Relaxed structures from a DFT study of H2 adsorbed on β-Si3N4(0001) with 6.0 NH2 and 6.0 NH per nm²

They can include metastable forms and reference structures, such as a clean host or a free molecule. Learned potentials proposed many of the starting structures, and made any amorphous part.

A slab (H47N69Si45), relaxed in r2SCAN+rVV10 with the first 60 atoms held:
161
Lattice="13.1581 0 0 -6.5791 11.3953 0 0 0 26" pbc="T T F"
H 10.907 0.976 5
H 6.859 1.361 5
H 1.971 1.461 5
H 4.328 4.775 5
H 0.28 5.159 5
H 8.55 5.26 5
H -2.251 8.573 5
H 6.859 8.957 5
H 1.971 9.058 5
H 4.546 1.866 5.36
H -0.657 2.727 5.36
H 9.268 3.005 5.359
H -2.033 5.664 5.36
H 5.922 6.525 5.36
H 2.689 6.803 5.359
H 4.546 9.463 5.36
H -0.657 10.323 5.36
H -3.89 10.602 5.359
N 8.772 0 6.197
Si 10.487 0.212 6.197
Si 7.731 1.379 6.197
Si 1.52 2.207 6.197
N -0.203 2.392 6.197
N 4.609 2.426 6.197
N 8.752 2.779 6.197
N 2.193 3.798 6.197
Si 3.908 4.011 6.197
Si 1.152 5.177 6.197
Si 8.099 6.006 6.197
N -1.97 6.225 6.197
N 6.376 6.191 6.197
N 2.173 6.577 6.197
N -4.386 7.597 6.197
Si -2.672 7.809 6.197
Si 7.731 8.975 6.197
Si 1.52 9.804 6.197
N -0.203 9.989 6.197
N 4.609 10.023 6.197
N -4.406 10.375 6.197
N 4.386 0 7.649
N 10.985 1.02 7.649
N 1.97 1.372 7.649
N 6.782 1.406 7.649
Si 5.059 1.591 7.649
Si -1.152 2.42 7.649
Si 9.251 3.586 7.649
N -2.193 3.799 7.649
N 4.406 4.818 7.649
N 0.203 5.205 7.649
N 8.549 5.171 7.649
Si -1.52 5.389 7.649
Si 5.427 6.218 7.649
Si 2.672 7.384 7.649
N 4.386 7.597 7.649
N -2.173 8.617 7.649
N 1.97 8.969 7.649
N 6.782 9.003 7.649
Si 5.059 9.188 7.649
Si -1.152 10.017 7.649
Si -3.908 11.183 7.649
N 8.772 0 9.131
Si 10.493 0.2 9.102
Si 7.738 1.39 9.102
Si 1.506 2.208 9.102
N -0.219 2.392 9.095
N 4.617 2.413 9.095
N 8.76 2.792 9.095
N 2.193 3.799 9.131
Si 3.914 3.999 9.102
Si 1.159 5.189 9.102
Si 8.085 6.006 9.102
N -1.962 6.211 9.095
N 6.36 6.19 9.095
N 2.181 6.591 9.095
N -4.386 7.597 9.131
Si -2.665 7.797 9.102
Si 7.738 8.987 9.102
Si 1.506 9.805 9.102
N -0.219 9.989 9.095
N 4.617 10.01 9.095
N -4.399 10.389 9.095
N 4.386 0 10.649
N 10.99 1.002 10.557
N 1.952 1.376 10.556
N 6.795 1.42 10.556
Si 5.075 1.587 10.556
Si -1.163 2.408 10.556
Si 9.246 3.602 10.557
N -2.193 3.798 10.649
N 4.411 4.801 10.557
N 0.216 5.218 10.556
N 8.531 5.175 10.557
Si -1.504 5.385 10.556
Si 5.416 6.207 10.557
Si 2.667 7.4 10.556
N 4.386 7.597 10.649
N -2.168 8.6 10.556
N 1.952 8.973 10.556
N 6.795 9.016 10.557
Si 5.075 9.184 10.557
Si -1.163 10.005 10.556
Si -3.912 11.199 10.556
N -0.158 2.42 11.938
N 4.562 2.452 11.938
N 8.753 2.725 11.939
N -2.018 6.25 11.938
N 6.422 6.219 11.939
N 2.174 6.523 11.938
N -0.158 10.017 11.938
N 4.562 10.049 11.938
N -4.404 10.321 11.938
Si 10.476 0.227 12.019
Si 7.723 1.363 12.019
Si 1.537 2.209 12.019
Si 3.897 4.025 12.019
Si 1.144 5.161 12.019
Si 8.116 6.008 12.02
Si -2.682 7.823 12.018
Si 7.723 8.959 12.02
Si 1.537 9.806 12.019
N 8.772 0 12.184
N 2.193 3.799 12.184
N -4.386 7.597 12.183
H 4.145 1.819 12.62
H 9.51 2.68 12.62
H -0.497 3.097 12.62
H -2.436 5.617 12.619
H 2.931 6.478 12.62
H 6.083 6.897 12.621
H 4.145 9.416 12.621
H -3.648 10.278 12.621
H -0.497 10.695 12.62
N 10.917 1.129 13.427
N 6.721 1.292 13.427
N 2.097 1.375 13.425
N 4.337 4.928 13.427
N 0.143 5.091 13.427
N 8.678 5.176 13.428
N -2.238 8.723 13.429
N 6.723 8.89 13.428
N 2.098 8.973 13.427
H 1.778 0.426 13.56
H 11.897 1.334 13.56
H 6.054 2.039 13.56
H 8.366 4.224 13.56
H 5.317 5.134 13.56
H -0.526 5.835 13.559
H 1.787 8.022 13.56
H -1.255 8.922 13.553
H 6.056 9.638 13.557
H 10.486 0.805 14.282
H 7.217 1.081 14.282
H 2.04 1.908 14.282
H 3.907 4.605 14.282
H 0.638 4.879 14.282
H 8.609 5.71 14.282
H -2.652 8.373 14.282
H 7.228 8.696 14.282
H 2.033 9.508 14.282
H -3.586 10.464 15.354
H -3.998 10.478 15.973

A slab (H47N69Si45), relaxed in r2SCAN+rVV10 with the first 60 atoms held:
161
Lattice="13.1581 0 0 -6.5791 11.3953 0 0 0 26" pbc="T T F"
H 10.907 0.976 5
H 6.859 1.361 5
H 1.971 1.461 5
H 4.328 4.775 5
H 0.28 5.159 5
H 8.55 5.26 5
H -2.251 8.573 5
H 6.859 8.957 5
H 1.971 9.058 5
H 4.546 1.866 5.36
H -0.657 2.727 5.36
H 9.268 3.005 5.359
H -2.033 5.664 5.36
H 5.922 6.525 5.36
H 2.689 6.803 5.359
H 4.546 9.463 5.36
H -0.657 10.323 5.36
H -3.89 10.602 5.359
N 8.772 0 6.197
Si 10.487 0.212 6.197
Si 7.731 1.379 6.197
Si 1.52 2.207 6.197
N -0.203 2.392 6.197
N 4.609 2.426 6.197
N 8.752 2.779 6.197
N 2.193 3.798 6.197
Si 3.908 4.011 6.197
Si 1.152 5.177 6.197
Si 8.099 6.006 6.197
N -1.97 6.225 6.197
N 6.376 6.191 6.197
N 2.173 6.577 6.197
N -4.386 7.597 6.197
Si -2.672 7.809 6.197
Si 7.731 8.975 6.197
Si 1.52 9.804 6.197
N -0.203 9.989 6.197
N 4.609 10.023 6.197
N -4.406 10.375 6.197
N 4.386 0 7.649
N 10.985 1.02 7.649
N 1.97 1.372 7.649
N 6.782 1.406 7.649
Si 5.059 1.591 7.649
Si -1.152 2.42 7.649
Si 9.251 3.586 7.649
N -2.193 3.799 7.649
N 4.406 4.818 7.649
N 0.203 5.205 7.649
N 8.549 5.171 7.649
Si -1.52 5.389 7.649
Si 5.427 6.218 7.649
Si 2.672 7.384 7.649
N 4.386 7.597 7.649
N -2.173 8.617 7.649
N 1.97 8.969 7.649
N 6.782 9.003 7.649
Si 5.059 9.188 7.649
Si -1.152 10.017 7.649
Si -3.908 11.183 7.649
N 8.772 0 9.131
Si 10.493 0.2 9.102
Si 7.738 1.39 9.102
Si 1.506 2.208 9.102
N -0.219 2.392 9.095
N 4.617 2.413 9.095
N 8.76 2.792 9.095
N 2.193 3.799 9.131
Si 3.914 3.999 9.102
Si 1.159 5.189 9.102
Si 8.085 6.006 9.102
N -1.962 6.212 9.095
N 6.36 6.19 9.095
N 2.181 6.59 9.095
N -4.386 7.597 9.131
Si -2.665 7.797 9.102
Si 7.738 8.987 9.102
Si 1.506 9.805 9.102
N -0.219 9.989 9.095
N 4.617 10.01 9.095
N -4.399 10.389 9.095
N 4.386 0 10.649
N 10.99 1.002 10.557
N 1.952 1.376 10.556
N 6.795 1.42 10.556
Si 5.075 1.587 10.557
Si -1.163 2.409 10.556
Si 9.246 3.602 10.556
N -2.193 3.799 10.649
N 4.411 4.8 10.557
N 0.216 5.218 10.557
N 8.531 5.175 10.556
Si -1.504 5.386 10.557
Si 5.416 6.206 10.557
Si 2.667 7.4 10.557
N 4.386 7.597 10.649
N -2.168 8.599 10.557
N 1.952 8.973 10.557
N 6.795 9.016 10.556
Si 5.075 9.184 10.557
Si -1.163 10.005 10.557
Si -3.912 11.198 10.556
N -0.158 2.421 11.938
N 4.56 2.451 11.939
N 8.755 2.725 11.938
N 6.422 6.218 11.938
N -2.017 6.251 11.939
N 2.175 6.522 11.938
N -0.157 10.018 11.939
N 4.562 10.049 11.939
N -4.405 10.321 11.938
Si 10.477 0.227 12.019
Si 7.724 1.363 12.018
Si 1.536 2.208 12.018
Si 3.897 4.025 12.02
Si 1.144 5.16 12.02
Si 8.116 6.007 12.019
Si -2.682 7.824 12.019
Si 7.723 8.959 12.019
Si 1.537 9.806 12.02
N 8.772 0 12.183
N 2.192 3.797 12.184
N -4.386 7.597 12.184
H 4.141 1.818 12.619
H 9.512 2.679 12.619
H -0.496 3.1 12.619
H -2.434 5.618 12.62
H 2.932 6.476 12.62
H 6.082 6.895 12.621
H 4.144 9.416 12.62
H -3.649 10.277 12.62
H -0.497 10.696 12.62
N 10.916 1.129 13.427
N 6.721 1.298 13.425
N 2.094 1.371 13.427
N 4.336 4.929 13.427
N 0.143 5.091 13.428
N 8.678 5.175 13.427
N -2.242 8.727 13.427
N 6.722 8.889 13.427
N 2.098 8.973 13.427
H 1.766 0.423 13.551
H 11.895 1.337 13.56
H 6.059 2.05 13.553
H 8.366 4.223 13.559
H 5.317 5.13 13.559
H -0.525 5.836 13.56
H 1.788 8.021 13.559
H -1.261 8.932 13.558
H 6.053 9.634 13.56
H 10.485 0.806 14.282
H 7.215 1.093 14.283
H 2.011 1.905 14.28
H 3.91 4.595 14.28
H 0.64 4.882 14.282
H 8.613 5.709 14.282
H -2.671 8.402 14.282
H 7.218 8.678 14.282
H 2.032 9.507 14.282
H 4.318 1.802 15.285
H 4.537 2.317 15.776

A slab (H47N69Si45), relaxed in r2SCAN+rVV10 with the first 60 atoms held:
161
Lattice="13.1581 0 0 -6.5791 11.3953 0 0 0 26" pbc="T T F"
H 10.907 0.976 5
H 6.859 1.361 5
H 1.971 1.461 5
H 4.328 4.775 5
H 0.28 5.159 5
H 8.55 5.26 5
H -2.251 8.573 5
H 6.859 8.957 5
H 1.971 9.058 5
H 4.546 1.866 5.36
H -0.657 2.727 5.36
H 9.268 3.005 5.359
H -2.033 5.664 5.36
H 5.922 6.525 5.36
H 2.689 6.803 5.359
H 4.546 9.463 5.36
H -0.657 10.323 5.36
H -3.89 10.602 5.359
N 8.772 0 6.197
Si 10.487 0.212 6.197
Si 7.731 1.379 6.197
Si 1.52 2.207 6.197
N -0.203 2.392 6.197
N 4.609 2.426 6.197
N 8.752 2.779 6.197
N 2.193 3.798 6.197
Si 3.908 4.011 6.197
Si 1.152 5.177 6.197
Si 8.099 6.006 6.197
N -1.97 6.225 6.197
N 6.376 6.191 6.197
N 2.173 6.577 6.197
N -4.386 7.597 6.197
Si -2.672 7.809 6.197
Si 7.731 8.975 6.197
Si 1.52 9.804 6.197
N -0.203 9.989 6.197
N 4.609 10.023 6.197
N -4.406 10.375 6.197
N 4.386 0 7.649
N 10.985 1.02 7.649
N 1.97 1.372 7.649
N 6.782 1.406 7.649
Si 5.059 1.591 7.649
Si -1.152 2.42 7.649
Si 9.251 3.586 7.649
N -2.193 3.799 7.649
N 4.406 4.818 7.649
N 0.203 5.205 7.649
N 8.549 5.171 7.649
Si -1.52 5.389 7.649
Si 5.427 6.218 7.649
Si 2.672 7.384 7.649
N 4.386 7.597 7.649
N -2.173 8.617 7.649
N 1.97 8.969 7.649
N 6.782 9.003 7.649
Si 5.059 9.188 7.649
Si -1.152 10.017 7.649
Si -3.908 11.183 7.649
N 8.772 0 9.131
Si 10.493 0.201 9.102
Si 7.738 1.39 9.102
Si 1.506 2.208 9.102
N -0.219 2.392 9.095
N 4.617 2.413 9.095
N 8.76 2.792 9.095
N 2.193 3.798 9.131
Si 3.914 3.999 9.102
Si 1.159 5.189 9.102
Si 8.085 6.006 9.102
N -1.962 6.212 9.095
N 6.36 6.19 9.095
N 2.181 6.59 9.095
N -4.386 7.597 9.131
Si -2.665 7.797 9.102
Si 7.738 8.987 9.102
Si 1.506 9.805 9.102
N -0.219 9.989 9.095
N 4.617 10.01 9.095
N -4.399 10.389 9.095
N 10.99 1.003 10.556
N 1.952 1.377 10.557
N 6.795 1.419 10.557
Si 5.075 1.587 10.557
Si -1.163 2.409 10.556
Si 9.246 3.602 10.556
N -2.193 3.799 10.649
N 4.411 4.801 10.556
N 0.215 5.218 10.556
N 8.531 5.175 10.556
Si -1.505 5.386 10.556
Si 5.416 6.207 10.556
Si 2.667 7.4 10.556
N 4.386 7.597 10.65
N -2.168 8.6 10.557
N 1.952 8.973 10.556
N 6.795 9.016 10.556
Si 5.075 9.184 10.556
Si -1.163 10.005 10.557
Si -3.912 11.199 10.557
N 4.386 0 10.65
N -0.157 2.42 11.938
N 4.563 2.453 11.939
N 8.753 2.725 11.938
N 6.422 6.218 11.938
N -2.017 6.251 11.938
N 2.173 6.523 11.938
N -0.157 10.016 11.939
N 4.562 10.05 11.938
N -4.406 10.322 11.939
Si 10.476 0.228 12.019
Si 7.723 1.363 12.019
Si 1.537 2.209 12.02
Si 3.897 4.026 12.019
Si 1.144 5.161 12.019
Si 8.116 6.007 12.019
Si -2.682 7.824 12.019
Si 7.723 8.959 12.019
Si 1.538 9.806 12.019
N 8.772 0 12.184
N 2.193 3.799 12.184
N -4.387 7.597 12.184
H 4.146 1.821 12.621
H 9.51 2.68 12.62
H -0.497 3.097 12.621
H -2.434 5.618 12.62
H 2.931 6.476 12.618
H 6.084 6.898 12.618
H 4.143 9.417 12.618
H -3.65 10.277 12.621
H -0.497 10.694 12.621
N 10.917 1.129 13.427
N 6.722 1.292 13.427
N 2.099 1.377 13.427
N 4.336 4.932 13.425
N 0.143 5.091 13.427
N 8.677 5.175 13.427
N -2.242 8.726 13.427
N 6.719 8.887 13.425
N 2.102 8.972 13.425
H 1.786 0.426 13.561
H 11.897 1.334 13.56
H 6.055 2.039 13.561
H 8.365 4.224 13.56
H 5.315 5.137 13.562
H -0.525 5.837 13.56
H 1.788 8.022 13.561
H -1.263 8.931 13.561
H 6.052 9.633 13.562
H 10.486 0.805 14.282
H 7.217 1.079 14.282
H 2.036 1.913 14.282
H 3.899 4.622 14.281
H 0.638 4.881 14.282
H 8.612 5.71 14.282
H -2.674 8.404 14.282
H 7.206 8.663 14.281
H 2.05 9.507 14.28
H 4.342 7.632 15.15
H 4.352 7.623 15.894

A slab (H47N69Si45), relaxed in r2SCAN+rVV10 with the first 60 atoms held:
161
Lattice="13.1581 0 0 -6.5791 11.3953 0 0 0 26" pbc="T T F"
H 10.907 0.976 5
H 6.859 1.361 5
H 1.971 1.461 5
H 4.328 4.775 5
H 0.28 5.159 5
H 8.55 5.26 5
H -2.251 8.573 5
H 6.859 8.957 5
H 1.971 9.058 5
H 4.546 1.866 5.36
H -0.657 2.727 5.36
H 9.268 3.005 5.359
H -2.033 5.664 5.36
H 5.922 6.525 5.36
H 2.689 6.803 5.359
H 4.546 9.463 5.36
H -0.657 10.323 5.36
H -3.89 10.602 5.359
N 8.772 0 6.197
Si 10.487 0.212 6.197
Si 7.731 1.379 6.197
Si 1.52 2.207 6.197
N -0.203 2.392 6.197
N 4.609 2.426 6.197
N 8.752 2.779 6.197
N 2.193 3.798 6.197
Si 3.908 4.011 6.197
Si 1.152 5.177 6.197
Si 8.099 6.006 6.197
N -1.97 6.225 6.197
N 6.376 6.191 6.197
N 2.173 6.577 6.197
N -4.386 7.597 6.197
Si -2.672 7.809 6.197
Si 7.731 8.975 6.197
Si 1.52 9.804 6.197
N -0.203 9.989 6.197
N 4.609 10.023 6.197
N -4.406 10.375 6.197
N 4.386 0 7.649
N 10.985 1.02 7.649
N 1.97 1.372 7.649
N 6.782 1.406 7.649
Si 5.059 1.591 7.649
Si -1.152 2.42 7.649
Si 9.251 3.586 7.649
N -2.193 3.799 7.649
N 4.406 4.818 7.649
N 0.203 5.205 7.649
N 8.549 5.171 7.649
Si -1.52 5.389 7.649
Si 5.427 6.218 7.649
Si 2.672 7.384 7.649
N 4.386 7.597 7.649
N -2.173 8.617 7.649
N 1.97 8.969 7.649
N 6.782 9.003 7.649
Si 5.059 9.188 7.649
Si -1.152 10.017 7.649
Si -3.908 11.183 7.649
N 8.772 0 9.132
Si 10.493 0.2 9.102
Si 7.738 1.39 9.102
Si 1.506 2.208 9.102
N -0.219 2.392 9.095
N 4.617 2.413 9.095
N 8.76 2.792 9.095
N 2.193 3.799 9.131
Si 3.914 3.999 9.102
Si 1.159 5.189 9.102
Si 8.085 6.006 9.102
N -1.962 6.211 9.095
N 6.36 6.19 9.095
N 2.181 6.591 9.095
N -4.386 7.597 9.132
Si -2.665 7.797 9.102
Si 7.738 8.987 9.102
Si 1.506 9.805 9.102
N -0.219 9.989 9.095
N 4.617 10.01 9.095
N -4.399 10.389 9.095
N 4.386 0 10.649
N 10.99 1.002 10.557
N 1.952 1.376 10.556
N 6.794 1.42 10.557
Si 5.074 1.587 10.557
Si -1.163 2.408 10.557
Si 9.246 3.601 10.556
N -2.193 3.798 10.649
N 4.412 4.801 10.557
N 0.216 5.218 10.557
N 8.531 5.174 10.557
Si -1.504 5.386 10.557
Si 5.416 6.207 10.556
Si 2.667 7.4 10.557
N 4.386 7.597 10.649
N -2.168 8.599 10.557
N 1.952 8.973 10.557
N 6.795 9.017 10.557
Si 5.075 9.184 10.557
Si -1.163 10.005 10.557
Si -3.912 11.198 10.556
N -0.158 2.42 11.939
N 4.56 2.451 11.939
N 8.755 2.723 11.938
N 6.422 6.221 11.938
N -2.017 6.251 11.938
N 2.174 6.523 11.938
N -0.157 10.017 11.938
N 4.562 10.049 11.939
N -4.405 10.322 11.938
Si 10.477 0.227 12.019
Si 7.723 1.362 12.019
Si 1.537 2.209 12.019
Si 3.897 4.026 12.019
Si 1.144 5.161 12.019
Si 8.116 6.008 12.02
Si -2.682 7.824 12.02
Si 7.723 8.96 12.019
Si 1.537 9.806 12.019
N 8.772 0 12.184
N 2.193 3.798 12.184
N -4.386 7.597 12.184
H 4.137 1.819 12.617
H 9.514 2.674 12.617
H -0.497 3.098 12.62
H -2.435 5.618 12.621
H 2.93 6.478 12.621
H 6.085 6.903 12.617
H 4.144 9.416 12.62
H -3.648 10.277 12.62
H -0.496 10.695 12.62
N 10.916 1.129 13.427
N 6.72 1.293 13.425
N 2.099 1.377 13.427
N 4.339 4.929 13.425
N 0.143 5.091 13.427
N 8.677 5.173 13.426
N -2.242 8.726 13.427
N 6.722 8.889 13.427
N 2.098 8.974 13.427
H 6.04 2.03 13.548
H 8.378 4.216 13.548
H 5.317 5.149 13.548
H 1.787 0.425 13.56
H 11.896 1.335 13.56
H -0.525 5.837 13.56
H 1.787 8.023 13.56
H -1.262 8.931 13.56
H 6.054 9.635 13.56
H 10.485 0.807 14.282
H 7.212 1.094 14.285
H 2.036 1.912 14.282
H 3.921 4.602 14.285
H 0.639 4.881 14.282
H 8.602 5.698 14.286
H -2.672 8.401 14.282
H 7.217 8.676 14.282
H 2.033 9.509 14.282
H 6.574 3.796 15.502
H 6.561 3.799 16.246
